Relaxed point defects in Be5Sb2Te4 (I-4m2)

Each is one defect in a periodic cell, named by the atoms that it adds and removes. Nearby atoms may have rearranged, and its site needn't be the most stable one. Unless it was free, the lattice is the bulk crystal's, which may come from another functional.

One interstitial H atom (Be90HSb36Te72, charge +1), relaxed in r2SCAN+rVV10:
199
Lattice="12.1722 0 0 0 12.1722 0 6.0861 6.0861 31.1926" pbc="T T T"
Be 4.062 0.002 0.006
Be 4.064 4.07 -0.003
Be 0.003 8.125 0.001
Be 4.063 8.118 0.003
Be 8.122 8.129 0.001
Sb 8.041 2.061 1.211
Sb 12.259 2.058 1.211
Sb 4.064 2.038 1.274
Sb 4.065 6.091 1.285
Sb 8.109 6.096 1.28
Sb 12.196 6.092 1.281
Sb 4.065 10.145 1.283
Sb 12.188 10.148 1.292
Sb 8.119 10.152 1.292
Sb 10.151 2.261 3.027
Sb 2.046 2.031 3.211
Sb 6.082 2.033 3.209
Sb 10.152 6.009 3.188
Sb 2.042 6.085 3.21
Sb 6.091 6.088 3.209
Sb 10.153 10.025 3.207
Sb 2.044 10.136 3.21
Sb 6.089 10.137 3.209
H 10.152 12.613 3.252
Be 2.045 4.06 4.49
Be 6.088 4.062 4.49
Be 10.152 8.018 4.542
Be 2.04 8.108 4.495
Be 6.092 8.111 4.495
Be 2.048 12.166 4.478
Be 6.085 12.167 4.476
Be 10.151 12.003 4.622
Be 10.153 4.069 4.656
Te 4.066 4.056 5.897
Te 8.098 4.058 5.93
Te 12.208 4.054 5.929
Te 4.067 8.111 5.894
Te 8.117 8.106 5.902
Te 12.188 8.104 5.902
Te 4.068 12.175 5.891
Te 8.111 12.186 5.894
Te 12.193 12.185 5.893
Be 4.068 2.027 7.292
Be 8.124 2.029 7.319
Be 12.184 2.027 7.319
Be 4.068 6.087 7.293
Be 8.118 6.097 7.319
Be 12.189 6.094 7.318
Be 4.069 10.141 7.286
Be 8.127 10.138 7.295
Be 12.182 10.137 7.295
Te 2.045 2.024 8.681
Te 6.091 2.024 8.681
Te 10.155 2.028 8.686
Te 2.047 6.085 8.683
Te 6.089 6.087 8.684
Te 10.154 6.087 8.683
Te 2.041 10.143 8.669
Te 6.097 10.144 8.67
Te 10.155 10.145 8.672
Be 2.043 4.057 10.074
Be 6.096 4.057 10.073
Be 10.156 4.06 10.079
Be 2.041 8.118 10.07
Be 6.097 8.119 10.071
Be 10.156 8.118 10.073
Be 2.043 12.168 10.072
Be 6.098 12.168 10.072
Be 10.156 12.17 10.075
Te 4.069 8.12 11.45
Te 8.127 8.12 11.449
Te 12.185 8.12 11.449
Te 4.071 4.058 11.453
Te 8.125 4.06 11.452
Te 12.187 4.059 11.451
Te 4.071 12.172 11.451
Te 8.127 12.173 11.451
Te 12.187 12.173 11.45
Be 4.067 6.091 12.84
Be 8.124 6.092 12.841
Be 12.183 6.091 12.839
Be 4.067 10.147 12.844
Be 8.124 10.147 12.843
Be 12.183 10.147 12.842
Be 4.068 14.202 12.843
Be 8.125 14.204 12.842
Be 12.183 14.203 12.842
Te 6.095 6.091 14.221
Te 10.154 6.091 14.22
Te 14.21 6.091 14.221
Te 6.096 10.147 14.223
Te 10.154 10.147 14.222
Te 14.21 10.147 14.223
Te 6.096 14.204 14.223
Te 10.153 14.205 14.222
Te 14.21 14.204 14.223
Be 6.095 4.063 15.61
Be 10.153 4.063 15.61
Be 14.21 4.062 15.61
Be 6.095 8.119 15.612
Be 10.153 8.12 15.61
Be 14.21 8.119 15.611
Be 6.095 12.176 15.612
Be 10.152 12.177 15.611
Be 14.21 12.176 15.612
Te 4.066 4.065 16.995
Te 8.124 4.066 16.994
Te 12.181 4.065 16.995
Te 4.066 8.123 16.995
Te 8.124 8.123 16.995
Te 12.181 8.123 16.995
Te 4.067 12.18 16.996
Te 8.124 12.18 16.996
Te 12.181 12.179 16.995
Be 4.066 6.095 18.38
Be 8.123 6.095 18.38
Be 12.18 6.094 18.38
Be 4.067 10.152 18.382
Be 8.123 10.151 18.381
Be 12.18 10.151 18.382
Be 4.066 14.209 18.381
Be 8.123 14.209 18.38
Be 12.181 14.208 18.381
Te 6.094 6.096 19.767
Te 10.152 6.095 19.767
Te 14.209 6.095 19.766
Te 6.095 10.152 19.769
Te 10.151 10.151 19.769
Te 14.21 10.151 19.768
Te 6.095 14.208 19.768
Te 10.152 14.209 19.767
Te 14.21 14.209 19.768
Be 6.095 16.239 21.146
Be 10.153 16.239 21.148
Be 14.211 16.239 21.147
Be 6.096 8.123 21.151
Be 10.154 8.123 21.151
Be 14.21 8.123 21.15
Be 6.096 12.18 21.151
Be 10.154 12.181 21.15
Be 14.211 12.18 21.15
Te 8.125 8.124 22.541
Te 12.183 8.124 22.542
Te 16.239 8.123 22.541
Te 8.126 12.182 22.54
Te 12.183 12.182 22.542
Te 16.239 12.181 22.541
Te 8.123 16.241 22.535
Te 12.183 16.24 22.536
Te 16.24 16.24 22.536
Be 8.124 6.094 23.918
Be 12.182 6.094 23.918
Be 16.24 6.094 23.918
Be 8.126 10.153 23.919
Be 12.181 10.153 23.919
Be 16.24 10.152 23.919
Be 8.121 14.214 23.914
Be 12.182 14.214 23.915
Be 16.239 14.213 23.915
Te 6.096 6.094 25.313
Te 10.153 6.091 25.31
Te 14.211 6.094 25.311
Te 6.097 10.154 25.313
Te 10.153 10.152 25.315
Te 14.211 10.155 25.312
Te 6.094 14.214 25.31
Te 10.151 14.219 25.303
Te 14.211 14.214 25.309
Be 6.096 8.123 26.704
Be 10.153 8.117 26.704
Be 14.209 8.124 26.703
Be 6.094 12.185 26.703
Be 10.15 12.193 26.692
Be 14.21 12.186 26.703
Be 6.094 16.239 26.708
Be 10.151 16.239 26.71
Be 14.209 16.239 26.708
Sb 8.124 8.115 27.985
Sb 12.18 8.119 27.986
Sb 16.238 8.126 27.982
Sb 8.125 12.195 27.975
Sb 12.175 12.198 27.972
Sb 16.237 12.19 27.986
Sb 8.12 16.233 27.992
Sb 12.18 16.234 27.991
Sb 16.237 16.234 27.988
Sb 8.124 6.088 29.91
Sb 12.172 6.09 29.908
Sb 16.234 6.097 29.897
Sb 8.14 10.162 29.881
Sb 12.161 10.167 29.881
Sb 16.236 10.157 29.896
Sb 8.121 14.204 29.913
Sb 12.176 14.205 29.912
Sb 16.234 14.211 29.912
Be 6.112 10.182 31.147
Be 14.188 10.186 31.147
Be 14.214 6.083 31.182
Be 18.253 18.252 31.183

One interstitial H atom (Be180HSb72Te144, charge -1), relaxed in r2SCAN+rVV10:
397
Lattice="12.1722 -12.1722 0 12.1722 12.1722 0 -2.0287 -6.0861 31.1926" pbc="T T T"
Be 4.056 -4.053 0.002
Be 8.116 -4.061 -0.002
Be 12.17 -4.061 -0.002
Be 16.23 -4.052 0.003
Be 0.025 0.022 -0.001
Be 4.056 -0.01 0.005
Be 8.117 -0.005 0.001
Be 12.171 -0.006 0.001
Be 16.231 -0.01 0.005
Be 20.261 0.023 -0.002
Be 4.056 4.054 -0.002
Be 16.229 4.055 -0.002
Be 8.087 8.085 -0.003
Be 12.197 8.084 -0.003
H 10.14 10.141 0.006
Sb 20.341 -2.032 1.221
Sb 12.118 10.139 1.222
Sb 12.182 -10.142 1.287
Sb 8.113 -6.093 1.276
Sb 12.168 -6.092 1.276
Sb 16.234 -6.088 1.282
Sb 4.018 -2.033 1.299
Sb 8.107 -2.034 1.283
Sb 12.179 -2.035 1.285
Sb 16.267 -2.032 1.301
Sb 4.049 2.026 1.284
Sb 8.114 2.028 1.277
Sb 12.17 2.027 1.276
Sb 16.233 2.026 1.284
Sb 20.276 2.03 1.288
Sb 8.102 6.079 1.289
Sb 12.182 6.076 1.287
Sb 16.223 6.085 1.283
Sb 10.143 -10.157 3.195
Sb 14.203 -10.149 3.211
Sb 6.084 -6.088 3.199
Sb 10.14 -6.092 3.196
Sb 14.201 -6.089 3.195
Sb 18.252 -6.085 3.212
Sb 1.975 -2.03 3.204
Sb 6.068 -2.03 3.197
Sb 10.142 -2.029 3.2
Sb 14.217 -2.031 3.199
Sb 18.311 -2.032 3.204
Sb 22.315 -2.031 3.199
Sb 6.083 2.028 3.197
Sb 10.143 2.031 3.197
Sb 14.199 2.026 3.198
Sb 18.253 2.023 3.21
Sb 10.143 6.094 3.194
Sb 14.203 6.086 3.21
Be 10.142 -8.125 4.473
Be 14.204 -8.116 4.48
Be 6.082 -4.058 4.479
Be 10.144 -4.061 4.477
Be 14.207 -4.06 4.478
Be 18.249 -4.045 4.484
Be 2.038 -0.015 4.483
Be 6.081 -0.002 4.478
Be 10.144 0.002 4.478
Be 14.205 -0.002 4.48
Be 18.249 -0.016 4.482
Be 22.317 -0.012 4.483
Be 6.081 4.055 4.481
Be 10.142 4.064 4.473
Be 14.205 4.055 4.481
Be 18.253 4.055 4.48
Be 10.145 8.123 4.483
Be 14.212 8.126 4.482
Te 12.175 -12.169 5.885
Te 8.114 -8.117 5.881
Te 12.171 -8.116 5.88
Te 16.228 -8.117 5.889
Te 4.061 -4.063 5.891
Te 8.115 -4.057 5.88
Te 12.175 -4.058 5.879
Te 16.226 -4.064 5.892
Te 20.286 -4.062 5.884
Te 4.061 0.005 5.891
Te 8.114 -0.003 5.879
Te 12.173 -0.003 5.881
Te 16.226 0.005 5.89
Te 20.286 0.001 5.883
Te 8.114 4.053 5.881
Te 12.171 4.054 5.88
Te 16.229 4.055 5.889
Te 12.177 8.111 5.883
Be 12.173 -10.145 7.269
Be 8.116 -6.087 7.266
Be 12.173 -6.087 7.266
Be 16.226 -6.088 7.272
Be 4.06 -2.029 7.266
Be 8.115 -2.029 7.268
Be 12.175 -2.031 7.269
Be 16.227 -2.028 7.265
Be 20.286 -2.03 7.264
Be 4.06 2.027 7.274
Be 8.115 2.026 7.267
Be 12.172 2.027 7.268
Be 16.227 2.027 7.274
Be 20.286 2.025 7.267
Be 8.114 6.085 7.267
Be 12.174 6.086 7.267
Be 16.233 6.085 7.272
Be 12.176 10.143 7.264
Te 10.142 -10.144 8.658
Te 14.202 -10.143 8.661
Te 6.09 -6.09 8.66
Te 10.145 -6.087 8.657
Te 14.198 -6.09 8.661
Te 18.258 -6.089 8.657
Te 2.033 -2.028 8.658
Te 6.087 -2.028 8.659
Te 10.145 -2.029 8.658
Te 14.201 -2.027 8.662
Te 18.256 -2.028 8.655
Te 22.317 -2.029 8.653
Te 6.089 2.031 8.661
Te 10.143 2.028 8.659
Te 14.198 2.03 8.663
Te 18.258 2.028 8.659
Te 10.144 6.085 8.656
Te 14.202 6.084 8.659
Be 10.144 -12.174 10.041
Be 6.088 -8.117 10.044
Be 10.142 -8.116 10.042
Be 14.201 -8.117 10.046
Be 2.028 -4.057 10.042
Be 6.086 -4.059 10.042
Be 10.144 -4.058 10.043
Be 14.201 -4.059 10.043
Be 18.259 -4.057 10.041
Be 2.029 0 10.044
Be 6.086 0.001 10.043
Be 10.144 0 10.043
Be 14.201 0.001 10.045
Be 18.259 -0.001 10.042
Be 6.088 4.058 10.045
Be 10.142 4.058 10.042
Be 14.201 4.058 10.046
Be 10.144 8.116 10.04
Te 12.171 -12.172 11.433
Te 8.115 -8.118 11.435
Te 12.17 -8.116 11.432
Te 16.232 -8.117 11.434
Te 4.057 -4.059 11.433
Te 8.115 -4.058 11.432
Te 12.173 -4.057 11.434
Te 16.23 -4.059 11.433
Te 20.288 -4.058 11.431
Te 4.058 -0.002 11.434
Te 8.115 -0.002 11.433
Te 12.172 0 11.434
Te 16.231 -0.002 11.434
Te 20.288 -0.001 11.433
Te 8.116 4.054 11.435
Te 12.171 4.056 11.432
Te 16.232 4.056 11.434
Te 12.172 8.115 11.434
Be 8.114 -10.146 12.821
Be 12.171 -10.144 12.819
Be 4.058 -6.088 12.819
Be 8.114 -6.087 12.818
Be 12.173 -6.087 12.818
Be 16.231 -6.088 12.819
Be -0.001 -2.029 12.82
Be 4.058 -2.03 12.82
Be 8.115 -2.03 12.82
Be 12.172 -2.029 12.82
Be 16.23 -2.03 12.82
Be 20.287 -2.03 12.82
Be 4.057 2.027 12.82
Be 8.114 2.026 12.82
Be 12.171 2.029 12.819
Be 16.229 2.027 12.819
Be 8.115 6.085 12.818
Be 12.174 6.085 12.818
Te 10.144 -10.146 14.209
Te 14.199 -10.145 14.207
Te 6.086 -6.087 14.209
Te 10.143 -6.087 14.205
Te 14.202 -6.09 14.208
Te 18.259 -6.087 14.209
Te 2.028 -2.032 14.208
Te 6.086 -2.03 14.21
Te 10.143 -2.028 14.21
Te 14.2 -2.032 14.208
Te 18.258 -2.029 14.21
Te 22.315 -2.028 14.211
Te 6.084 2.029 14.209
Te 10.144 2.026 14.208
Te 14.2 2.027 14.207
Te 18.257 2.029 14.209
Te 10.144 6.085 14.205
Te 14.202 6.082 14.208
Be 10.144 -12.172 15.599
Be 6.087 -8.115 15.598
Be 10.144 -8.115 15.595
Be 14.201 -8.118 15.597
Be 2.029 -4.061 15.595
Be 6.086 -4.059 15.597
Be 10.144 -4.059 15.595
Be 14.201 -4.061 15.595
Be 18.258 -4.059 15.597
Be 2.028 -0.002 15.596
Be 6.086 -0.001 15.596
Be 10.144 -0.001 15.598
Be 14.2 -0.003 15.596
Be 18.258 0 15.596
Be 6.087 4.057 15.597
Be 10.145 4.056 15.595
Be 14.202 4.054 15.596
Be 10.144 8.113 15.595
Te 8.114 -12.17 16.984
Te 12.172 -12.174 16.986
Te 4.058 -8.117 16.984
Te 8.116 -8.115 16.985
Te 12.172 -8.116 16.984
Te 16.23 -8.117 16.984
Te 0 -4.061 16.982
Te 4.057 -4.06 16.984
Te 8.116 -4.058 16.983
Te 12.172 -4.061 16.982
Te 16.229 -4.06 16.984
Te 20.288 -4.058 16.983
Te 4.057 -0.003 16.983
Te 8.114 0.001 16.984
Te 12.172 -0.002 16.985
Te 16.229 -0.003 16.983
Te 8.116 4.056 16.984
Te 12.173 4.056 16.983
Be 12.17 -14.205 18.373
Be 8.114 -10.144 18.375
Be 12.172 -10.145 18.374
Be 16.23 -10.146 18.373
Be 4.057 -6.089 18.373
Be 8.115 -6.087 18.373
Be 12.172 -6.088 18.374
Be 16.23 -6.089 18.373
Be 20.287 -6.087 18.373
Be 4.056 -2.031 18.374
Be 8.114 -2.029 18.372
Be 12.171 -2.032 18.373
Be 16.229 -2.031 18.374
Be 20.286 -2.029 18.372
Be 8.114 2.028 18.375
Be 12.172 2.028 18.374
Be 16.23 2.026 18.373
Be 12.171 6.083 18.374
Te 10.141 -14.204 19.759
Te 6.086 -10.147 19.76
Te 10.143 -10.147 19.759
Te 14.202 -10.143 19.757
Te 2.028 -6.09 19.758
Te 6.086 -6.09 19.757
Te 10.143 -6.09 19.759
Te 14.201 -6.09 19.758
Te 18.259 -6.09 19.758
Te 2.027 -2.032 19.758
Te 6.086 -2.03 19.758
Te 10.141 -2.031 19.758
Te 14.2 -2.032 19.758
Te 18.258 -2.031 19.759
Te 6.085 2.026 19.76
Te 10.144 2.026 19.759
Te 14.202 2.028 19.757
Te 10.143 6.082 19.76
Be 14.2 -12.174 21.147
Be 6.085 -8.118 21.149
Be 10.144 -8.119 21.15
Be 2.026 -4.062 21.148
Be 6.084 -4.061 21.147
Be 10.143 -4.061 21.148
Be 14.202 -4.062 21.148
Be 22.314 -4.061 21.15
Be 14.198 -0.002 21.147
Be 10.143 -12.176 21.151
Be 14.201 -8.117 21.15
Be 18.259 -8.118 21.152
Be 18.259 -4.061 21.15
Be 6.085 -0.002 21.152
Be 10.142 -0.003 21.151
Be 18.256 -0.003 21.151
Be 10.142 4.053 21.153
Be 14.2 4.055 21.15
Te 8.114 -12.173 22.533
Te 12.174 -12.173 22.532
Te 4.057 -8.118 22.535
Te 8.114 -8.118 22.533
Te 12.172 -8.119 22.535
Te 16.229 -8.119 22.535
Te -0.001 -4.061 22.533
Te 4.055 -4.065 22.531
Te 8.113 -4.062 22.529
Te 12.174 -4.065 22.53
Te 16.229 -4.061 22.533
Te 20.287 -4.059 22.535
Te 4.054 -0.005 22.533
Te 8.114 -0.004 22.537
Te 12.172 -0.005 22.533
Te 16.226 0.001 22.531
Te 8.114 4.053 22.538
Te 12.173 4.053 22.535
Be 8.114 -14.202 23.927
Be 12.169 -14.202 23.922
Be 4.058 -10.146 23.927
Be 8.115 -10.146 23.926
Be 12.17 -10.147 23.927
Be 16.229 -10.148 23.925
Be -0.001 -6.089 23.925
Be 4.057 -6.09 23.926
Be 8.114 -6.089 23.923
Be 12.171 -6.09 23.926
Be 16.23 -6.089 23.925
Be 20.286 -6.088 23.929
Be 4.056 -2.037 23.92
Be 8.114 -2.035 23.927
Be 12.171 -2.037 23.92
Be 16.229 -2.029 23.921
Be 8.114 2.024 23.931
Be 12.171 2.023 23.925
Te 10.146 -14.201 25.305
Te 6.088 -10.146 25.313
Te 10.142 -10.145 25.315
Te 14.199 -10.146 25.312
Te 2.03 -6.088 25.312
Te 6.087 -6.09 25.311
Te 10.141 -6.089 25.311
Te 14.2 -6.089 25.311
Te 18.253 -6.088 25.308
Te 2.027 -2.033 25.304
Te 6.08 -2.037 25.303
Te 10.148 -2.037 25.303
Te 14.2 -2.033 25.304
Te 18.252 -2.03 25.302
Te 6.08 2.023 25.309
Te 10.148 2.025 25.31
Te 14.202 2.026 25.312
Te 10.146 6.084 25.308
Be 10.129 -16.226 26.713
Be 6.086 -12.181 26.714
Be 10.142 -12.179 26.717
Be 14.2 -12.18 26.713
Be 2.021 -8.117 26.72
Be 6.085 -8.117 26.717
Be 10.145 -8.116 26.718
Be 14.209 -8.117 26.721
Be 18.267 -8.118 26.711
Be 2.029 -4.056 26.716
Be 6.086 -4.058 26.716
Be 10.143 -4.057 26.716
Be 14.201 -4.057 26.715
Be 18.271 -4.053 26.712
Be 6.098 -0.013 26.711
Be 10.13 -0.013 26.711
Be 14.201 -0.008 26.713
Be 10.135 4.055 26.712
Sb 8.113 -12.193 27.997
Sb 12.173 -12.175 27.997
Sb 4.055 -8.115 27.996
Sb 8.115 -8.117 27.996
Sb 12.175 -8.117 27.997
Sb 16.239 -8.116 27.999
Sb -0.004 -4.057 27.984
Sb 4.058 -4.061 27.999
Sb 12.172 -4.061 27.997
Sb 16.233 -4.056 27.985
Sb 20.286 -4.117 27.989
Sb 8.115 -4.044 27.997
Sb 4.06 -0.009 27.983
Sb 12.169 -0.006 27.983
Sb 16.23 -0.005 27.996
Sb 8.114 0.051 27.986
Sb 8.115 4.054 27.993
Sb 12.163 4.055 27.999
Sb 8.113 -14.245 29.892
Sb 12.169 -14.208 29.909
Sb 8.115 -10.156 29.909
Sb 16.222 -10.158 29.903
Sb 4.057 -10.145 29.914
Sb 12.173 -10.145 29.917
Sb 0.006 -6.079 29.906
Sb 4.056 -6.091 29.919
Sb 8.116 -6.082 29.912
Sb 12.173 -6.091 29.918
Sb 16.223 -6.078 29.907
Sb 4.059 -2.027 29.911
Sb 8.113 -1.991 29.892
Sb 12.169 -2.026 29.908
Sb 16.232 -2.036 29.911
Sb 12.178 2.015 29.904
Sb 20.287 -6.144 29.97
Sb 8.114 2.077 29.968
Be 6.093 -14.207 31.187
Be 10.134 -14.207 31.185
Be 6.093 -2.029 31.188
Be 10.135 -2.031 31.185
